Relaxed surfaces of Fe2Te3O9 (Pnma)

Miller indices refer to the conventional cell with roughly a = 7.9 Å, b = 17.8 Å, c = 5.3 Å. A slab's termination, or an adsorbate's site, needn't be the most stable one. Unless it was free, the lattice is the bulk crystal's, which may come from another functional.

A (100) slab (8 Fe, 36 O and 12 Te atoms), relaxed in r2SCAN:
56
Lattice="5.2668 0 0 0 17.7971 0 0 0 21.4818" pbc="T T F"
O 3.298 1.182 6.017
O 3.304 7.713 6.011
Te 1.752 2.198 6.403
O 2.823 4.455 6.406
Te 1.756 6.702 6.4
Te 1.325 13.35 6.764
O 0.013 11.097 6.888
O 0.01 15.606 6.893
O 0.735 0.583 7.049
O 0.739 8.32 7.044
O 2.493 11.887 7.242
O 2.491 14.815 7.246
O 5.062 3.032 7.554
O 5.066 5.871 7.556
Fe 1.519 10.007 7.572
Fe 1.517 16.692 7.576
Fe 4.212 1.174 7.746
Fe 4.216 7.73 7.742
Te 3.839 4.453 8.011
O 2.506 2.317 8.145
O 2.509 6.589 8.144
O 3.34 9.564 8.128
O 3.337 17.135 8.136
O 0.309 13.348 8.337
Te 4.289 11.239 8.508
Te 4.287 15.462 8.512
O 0.605 10.233 9.25
O 0.604 16.466 9.256
O 4.649 1.335 9.734
O 4.651 7.568 9.731
Te 0.966 2.342 10.476
Te 0.967 6.562 10.473
O 4.935 4.45 10.639
O 2.743 11.216 10.837
O 2.746 15.487 10.844
O 1.916 0.667 10.855
O 1.918 8.237 10.85
Te 1.414 13.351 10.975
Fe 1.037 10.072 11.237
Fe 1.039 16.628 11.242
Fe 3.734 1.11 11.415
Fe 3.736 7.795 11.412
O 0.186 11.933 11.423
O 0.189 14.77 11.433
O 2.758 2.986 11.747
O 2.759 5.918 11.746
O 4.516 9.483 11.935
O 4.517 17.22 11.943
O 5.242 2.201 12.094
O 5.243 6.704 12.091
Te 3.927 4.452 12.217
Te 3.496 11.1 12.581
O 2.428 13.344 12.58
Te 3.499 15.607 12.587
O 1.951 10.084 12.966
O 1.953 16.62 12.973

A (100) slab with OH added as an adsorbate (8 Fe, 1 H, 37 O and 12 Te atoms, net moment 0.5 μB), relaxed in r2SCAN with the first 20 atoms held:
58
Lattice="5.2668 0 0 0 17.7971 0 0 0 21.4818" pbc="T T F"
O 3.298 1.182 6.017
O 3.304 7.713 6.011
Te 1.752 2.198 6.403
O 2.823 4.455 6.406
Te 1.756 6.702 6.4
Te 1.325 13.35 6.764
O 0.013 11.097 6.888
O 0.01 15.606 6.893
O 0.735 0.583 7.049
O 0.739 8.32 7.044
O 2.493 11.887 7.242
O 2.491 14.815 7.246
O 5.062 3.032 7.554
O 5.066 5.871 7.556
Fe 1.519 10.007 7.572
Fe 1.517 16.692 7.576
Fe 4.212 1.174 7.746
Fe 4.216 7.73 7.742
O 3.34 9.564 8.128
O 3.337 17.135 8.136
Te 3.838 4.478 8.02
O 2.53 2.268 8.14
O 2.522 6.557 8.133
O 0.305 13.359 8.337
Te 4.283 11.237 8.512
Te 4.291 15.461 8.516
O 0.593 10.233 9.243
O 0.633 16.424 9.255
O 4.694 1.244 9.545
O 4.633 7.578 9.704
Te 0.883 2.262 10.377
Te 0.961 6.578 10.49
O 4.95 4.57 10.593
O 1.898 8.296 10.836
O 2.692 11.211 10.776
O 1.886 0.679 10.909
O 2.753 15.428 10.881
Te 1.385 13.352 10.962
Fe 1.006 10.066 11.224
Fe 1.05 16.665 11.243
O 0.106 11.959 11.343
Fe 3.726 7.851 11.379
O 0.208 14.78 11.491
O 2.701 3.164 11.553
O 2.757 6.022 11.735
O 4.491 9.53 11.874
O 4.522 17.222 11.912
Fe 3.512 1.212 12.009
O 5.173 2.238 11.992
O 5.24 6.77 12.092
Te 3.896 4.509 12.156
Te 3.449 11.201 12.539
O 2.401 13.164 12.568
Te 3.552 15.673 12.587
O 1.89 10.169 12.917
O 1.967 16.645 12.964
O 3.119 1.3 13.775
H 2.354 0.767 14.031

A (100) slab with OH added as an adsorbate (8 Fe, 1 H, 37 O and 12 Te atoms, net moment 1 μB), relaxed in r2SCAN with the first 20 atoms held:
58
Lattice="5.2668 0 0 0 17.7971 0 0 0 21.4818" pbc="T T F"
O 3.298 1.182 6.017
O 3.304 7.713 6.011
Te 1.752 2.198 6.403
O 2.823 4.455 6.406
Te 1.756 6.702 6.4
Te 1.325 13.35 6.764
O 0.013 11.097 6.888
O 0.01 15.606 6.893
O 0.735 0.583 7.049
O 0.739 8.32 7.044
O 2.493 11.887 7.242
O 2.491 14.815 7.246
O 5.062 3.032 7.554
O 5.066 5.871 7.556
Fe 1.519 10.007 7.572
Fe 1.517 16.692 7.576
Fe 4.212 1.174 7.746
Fe 4.216 7.73 7.742
O 3.34 9.564 8.128
O 3.337 17.135 8.136
Te 3.837 4.452 8.015
O 2.502 2.326 8.136
O 2.517 6.585 8.135
O 0.309 13.345 8.335
Te 4.262 11.259 8.489
Te 4.283 15.48 8.51
O 0.604 10.27 9.276
O 0.62 16.433 9.267
O 4.614 1.311 9.722
O 4.657 7.597 9.697
Te 0.841 2.339 10.345
Te 0.974 6.598 10.497
O 5.032 4.765 10.644
O 2.658 11.261 10.694
O 1.954 8.393 10.791
O 1.864 0.763 10.887
O 2.694 15.438 10.948
Te 1.341 13.507 10.993
Fe 1.117 10.092 11.131
Fe 1 16.8 11.237
O 0.007 12.059 11.347
O 2.787 3.313 11.438
Fe 3.763 7.904 11.361
O 0.174 14.863 11.596
Fe 3.571 1.361 11.839
O 2.808 6.128 11.779
O 4.55 9.639 11.764
O 4.474 17.295 11.885
O 5.228 2.415 12.031
O 0.044 6.932 12.11
Te 3.937 4.588 12.188
Te 3.566 11.309 12.404
O 2.412 13.165 12.539
Te 3.491 15.813 12.643
O 1.856 10.208 12.722
O 1.894 16.758 12.976
O 3.13 1.422 13.606
H 2.304 0.979 13.834

A (100) slab with OH added as an adsorbate (8 Fe, 1 H, 37 O and 12 Te atoms, net moment 1 μB), relaxed in r2SCAN with the first 20 atoms held:
58
Lattice="5.2668 0 0 0 17.7971 0 0 0 21.4818" pbc="T T F"
O 3.298 1.182 6.017
O 3.304 7.713 6.011
Te 1.752 2.198 6.403
O 2.823 4.455 6.406
Te 1.756 6.702 6.4
Te 1.325 13.35 6.764
O 0.013 11.097 6.888
O 0.01 15.606 6.893
O 0.735 0.583 7.049
O 0.739 8.32 7.044
O 2.493 11.887 7.242
O 2.491 14.815 7.246
O 5.062 3.032 7.554
O 5.066 5.871 7.556
Fe 1.519 10.007 7.572
Fe 1.517 16.692 7.576
Fe 4.212 1.174 7.746
Fe 4.216 7.73 7.742
O 3.34 9.564 8.128
O 3.337 17.135 8.136
Te 3.837 4.465 8.015
O 2.512 2.309 8.143
O 2.518 6.571 8.137
O 0.313 13.36 8.341
Te 4.29 11.234 8.513
Te 4.284 15.457 8.504
O 0.598 10.239 9.245
O 0.627 16.467 9.248
O 4.625 7.603 9.72
O 4.61 1.32 9.837
Te 0.995 2.367 10.406
Te 0.949 6.617 10.475
O 5.019 4.564 10.639
O 2.023 0.735 10.818
O 2.707 11.24 10.826
O 2.812 15.461 10.834
O 1.878 8.32 10.865
Te 1.437 13.314 10.941
Fe 1.131 16.63 11.182
Fe 0.985 10.093 11.263
O 2.755 3.243 11.406
Fe 3.711 7.893 11.393
O 0.138 11.978 11.352
O 0.27 14.784 11.453
Fe 3.771 1.229 11.551
O 2.75 6.063 11.741
O 4.627 17.196 11.834
O 4.478 9.538 11.925
O 0.016 2.239 12.064
O 5.219 6.754 12.092
Te 3.901 4.586 12.153
Te 3.636 15.657 12.531
Te 3.432 11.206 12.598
O 2.432 13.226 12.57
O 2.06 16.669 12.925
O 1.889 10.196 12.992
O 3.193 1.236 13.208
H 2.579 0.462 13.301

A (100) slab with O added as an adsorbate (8 Fe, 37 O and 12 Te atoms), relaxed in r2SCAN with the first 20 atoms held:
57
Lattice="5.2668 0 0 0 17.7971 0 0 0 21.4818" pbc="T T F"
O 3.298 1.182 6.017
O 3.304 7.713 6.011
Te 1.752 2.198 6.403
O 2.823 4.455 6.406
Te 1.756 6.702 6.4
Te 1.325 13.35 6.764
O 0.013 11.097 6.888
O 0.01 15.606 6.893
O 0.735 0.583 7.049
O 0.739 8.32 7.044
O 2.493 11.887 7.242
O 2.491 14.815 7.246
O 5.062 3.032 7.554
O 5.066 5.871 7.556
Fe 1.519 10.007 7.572
Fe 1.517 16.692 7.576
Fe 4.212 1.174 7.746
Fe 4.216 7.73 7.742
O 3.34 9.564 8.128
O 3.337 17.135 8.136
Te 3.835 4.454 8.013
O 2.501 2.322 8.138
O 2.511 6.581 8.139
O 0.324 13.36 8.35
Te 4.287 11.233 8.508
Te 4.28 15.454 8.493
O 0.596 10.252 9.25
O 0.647 16.405 9.255
O 4.606 7.583 9.724
O 4.618 1.353 9.752
Te 0.876 2.363 10.398
Te 0.917 6.59 10.495
O 1.945 0.743 10.701
O 4.927 4.618 10.653
O 1.858 8.315 10.849
O 2.627 11.34 10.87
O 2.823 15.498 11.022
Te 1.425 13.283 11.071
Fe 1.232 16.79 11.12
Fe 0.935 10.052 11.256
Fe 3.672 7.852 11.391
O 0.078 11.995 11.4
Fe 3.646 1.278 11.699
O 2.771 3.155 11.724
O 0.276 14.863 11.659
O 2.73 6.038 11.8
O 4.406 9.555 11.868
O 4.759 17.268 11.888
O 0.005 2.289 12.085
O 5.215 6.806 12.111
Te 3.921 4.579 12.244
Te 3.379 11.173 12.644
Te 3.899 15.705 12.556
O 2.383 13.163 12.702
O 2.278 17.084 12.923
O 1.839 10.145 12.98
O 2.753 0.578 13.239

A (100) slab with O added as an adsorbate (8 Fe, 37 O and 12 Te atoms, net moment 2 μB), relaxed in r2SCAN with the first 20 atoms held:
57
Lattice="5.2668 0 0 0 17.7971 0 0 0 21.4818" pbc="T T F"
O 3.298 1.182 6.017
O 3.304 7.713 6.011
Te 1.752 2.198 6.403
O 2.823 4.455 6.406
Te 1.756 6.702 6.4
Te 1.325 13.35 6.764
O 0.013 11.097 6.888
O 0.01 15.606 6.893
O 0.735 0.583 7.049
O 0.739 8.32 7.044
O 2.493 11.887 7.242
O 2.491 14.815 7.246
O 5.062 3.032 7.554
O 5.066 5.871 7.556
Fe 1.519 10.007 7.572
Fe 1.517 16.692 7.576
Fe 4.212 1.174 7.746
Fe 4.216 7.73 7.742
O 3.34 9.564 8.128
O 3.337 17.135 8.136
Te 3.835 4.461 8.015
O 2.509 2.318 8.138
O 2.514 6.576 8.139
O 0.317 13.366 8.344
Te 4.29 11.233 8.514
Te 4.28 15.45 8.495
O 0.597 10.243 9.248
O 0.644 16.431 9.248
O 4.624 7.591 9.717
O 4.589 1.339 9.817
Te 0.928 2.362 10.418
Te 0.943 6.601 10.482
O 1.986 0.717 10.739
O 4.981 4.539 10.658
O 2.683 11.26 10.84
O 1.877 8.304 10.855
O 2.856 15.453 10.893
Te 1.437 13.309 11.005
Fe 1.206 16.682 11.137
Fe 0.971 10.077 11.261
Fe 3.707 7.869 11.391
O 0.117 11.99 11.377
O 2.735 3.177 11.535
Fe 3.712 1.174 11.58
O 0.328 14.833 11.57
O 2.742 6.033 11.746
O 4.697 17.217 11.795
O 4.461 9.533 11.897
O 5.25 2.213 12.084
O 5.216 6.761 12.094
Te 3.886 4.551 12.188
Te 3.742 15.711 12.548
Te 3.415 11.19 12.615
O 2.43 13.179 12.625
O 2.187 16.826 12.914
O 1.873 10.167 12.986
O 3.1 0.975 13.102

A (100) slab with O2H added as an adsorbate (8 Fe, 1 H, 38 O and 12 Te atoms, net moment 1 μB), relaxed in r2SCAN with the first 20 atoms held:
59
Lattice="5.2668 0 0 0 17.7971 0 0 0 21.4818" pbc="T T F"
O 3.298 1.182 6.017
O 3.304 7.713 6.011
Te 1.752 2.198 6.403
O 2.823 4.455 6.406
Te 1.756 6.702 6.4
Te 1.325 13.35 6.764
O 0.013 11.097 6.888
O 0.01 15.606 6.893
O 0.735 0.583 7.049
O 0.739 8.32 7.044
O 2.493 11.887 7.242
O 2.491 14.815 7.246
O 5.062 3.032 7.554
O 5.066 5.871 7.556
Fe 1.519 10.007 7.572
Fe 1.517 16.692 7.576
Fe 4.212 1.174 7.746
Fe 4.216 7.73 7.742
O 3.34 9.564 8.128
O 3.337 17.135 8.136
Te 3.838 4.461 8.014
O 2.514 2.308 8.143
O 2.515 6.577 8.14
O 0.315 13.359 8.342
Te 4.289 11.234 8.513
Te 4.285 15.458 8.507
O 0.594 10.227 9.244
O 0.617 16.471 9.25
O 4.629 7.59 9.722
O 4.629 1.346 9.814
Te 1.009 2.358 10.422
Te 0.95 6.601 10.466
O 5.001 4.524 10.624
O 1.995 0.712 10.848
O 2.708 11.215 10.812
O 2.803 15.47 10.836
O 1.88 8.29 10.873
Te 1.425 13.326 10.939
Fe 1.103 16.625 11.198
Fe 0.982 10.089 11.255
O 0.138 11.969 11.341
Fe 3.712 7.87 11.398
O 0.252 14.779 11.444
Fe 3.765 1.199 11.528
O 2.792 3.137 11.53
O 2.748 6.004 11.733
O 4.479 9.517 11.921
O 4.579 17.228 11.853
O 0.077 2.233 12.087
O 5.214 6.718 12.086
Te 3.932 4.562 12.167
Te 3.426 11.199 12.584
O 2.424 13.211 12.566
Te 3.575 15.678 12.559
O 1.991 16.627 12.937
O 1.886 10.186 12.984
O 3.35 1.345 13.401
H 5.117 1.222 13.926
O 4.29 0.763 14.195

A (100) slab with O2H added as an adsorbate (8 Fe, 1 H, 38 O and 12 Te atoms, net moment 1 μB), relaxed in r2SCAN with the first 20 atoms held:
59
Lattice="5.2668 0 0 0 17.7971 0 0 0 21.4818" pbc="T T F"
O 3.298 1.182 6.017
O 3.304 7.713 6.011
Te 1.752 2.198 6.403
O 2.823 4.455 6.406
Te 1.756 6.702 6.4
Te 1.325 13.35 6.764
O 0.013 11.097 6.888
O 0.01 15.606 6.893
O 0.735 0.583 7.049
O 0.739 8.32 7.044
O 2.493 11.887 7.242
O 2.491 14.815 7.246
O 5.062 3.032 7.554
O 5.066 5.871 7.556
Fe 1.519 10.007 7.572
Fe 1.517 16.692 7.576
Fe 4.212 1.174 7.746
Fe 4.216 7.73 7.742
O 3.34 9.564 8.128
O 3.337 17.135 8.136
Te 3.839 4.459 8.013
O 2.507 2.311 8.145
O 2.513 6.58 8.141
O 0.316 13.357 8.342
Te 4.288 11.235 8.512
Te 4.286 15.458 8.509
O 0.593 10.223 9.243
O 0.611 16.465 9.255
O 4.643 7.578 9.719
O 4.641 1.356 9.791
Te 0.968 2.324 10.403
Te 0.966 6.588 10.458
O 5.017 4.483 10.641
O 1.961 0.677 10.834
O 2.708 11.208 10.808
O 2.808 15.478 10.845
O 1.894 8.273 10.863
Te 1.42 13.324 10.94
Fe 0.986 10.08 11.247
Fe 1.093 16.626 11.216
O 0.138 11.963 11.341
Fe 3.726 7.853 11.394
O 0.248 14.778 11.448
Fe 3.715 1.185 11.577
O 2.857 3.092 11.633
O 2.769 5.978 11.728
O 4.483 9.507 11.915
O 4.577 17.235 11.956
O 0.144 2.186 12.134
O 5.232 6.709 12.079
Te 3.97 4.559 12.198
Te 3.428 11.186 12.578
O 2.42 13.204 12.565
Te 3.573 15.654 12.575
O 1.888 10.17 12.975
O 1.99 16.613 12.955
H 1.263 1.818 13.18
O 3.044 1.215 13.621
O 1.884 1.695 14

A (100) slab (8 Fe, 36 O and 12 Te atoms), relaxed in r2SCAN with the first 20 atoms held:
56
Lattice="5.2668 0 0 0 17.7971 0 0 0 21.4818" pbc="T T F"
O 3.298 1.182 6.017
O 3.304 7.713 6.011
Te 1.752 2.198 6.403
O 2.823 4.455 6.406
Te 1.756 6.702 6.4
Te 1.325 13.35 6.764
O 0.013 11.097 6.888
O 0.01 15.606 6.893
O 0.735 0.583 7.049
O 0.739 8.32 7.044
O 2.493 11.887 7.242
O 2.491 14.815 7.246
O 5.062 3.032 7.554
O 5.066 5.871 7.556
Fe 1.519 10.007 7.572
Fe 1.517 16.692 7.576
Fe 4.212 1.174 7.746
Fe 4.216 7.73 7.742
O 3.34 9.564 8.128
O 3.337 17.135 8.136
Te 3.839 4.456 8.011
O 2.506 2.311 8.147
O 2.509 6.584 8.143
O 0.316 13.358 8.344
Te 4.288 11.234 8.512
Te 4.288 15.456 8.508
O 0.591 10.221 9.245
O 0.617 16.45 9.264
O 4.676 1.343 9.731
O 4.633 7.568 9.726
Te 0.997 2.356 10.466
Te 0.946 6.569 10.472
O 4.939 4.465 10.633
O 1.957 0.682 10.822
O 2.69 11.21 10.815
O 1.883 8.246 10.873
O 2.808 15.484 10.877
Te 1.407 13.324 10.976
Fe 0.971 10.068 11.246
Fe 1.11 16.639 11.233
Fe 3.765 1.153 11.414
Fe 3.713 7.825 11.404
O 0.121 11.962 11.356
O 0.261 14.797 11.511
O 2.79 2.993 11.737
O 2.736 5.92 11.746
O 4.466 9.493 11.906
O 4.587 17.253 11.959
O 0.017 2.207 12.089
O 5.21 6.694 12.089
Te 3.935 4.492 12.215
Te 3.414 11.168 12.583
O 2.41 13.187 12.593
Te 3.579 15.69 12.597
O 1.872 10.15 12.972
O 2.037 16.714 12.966
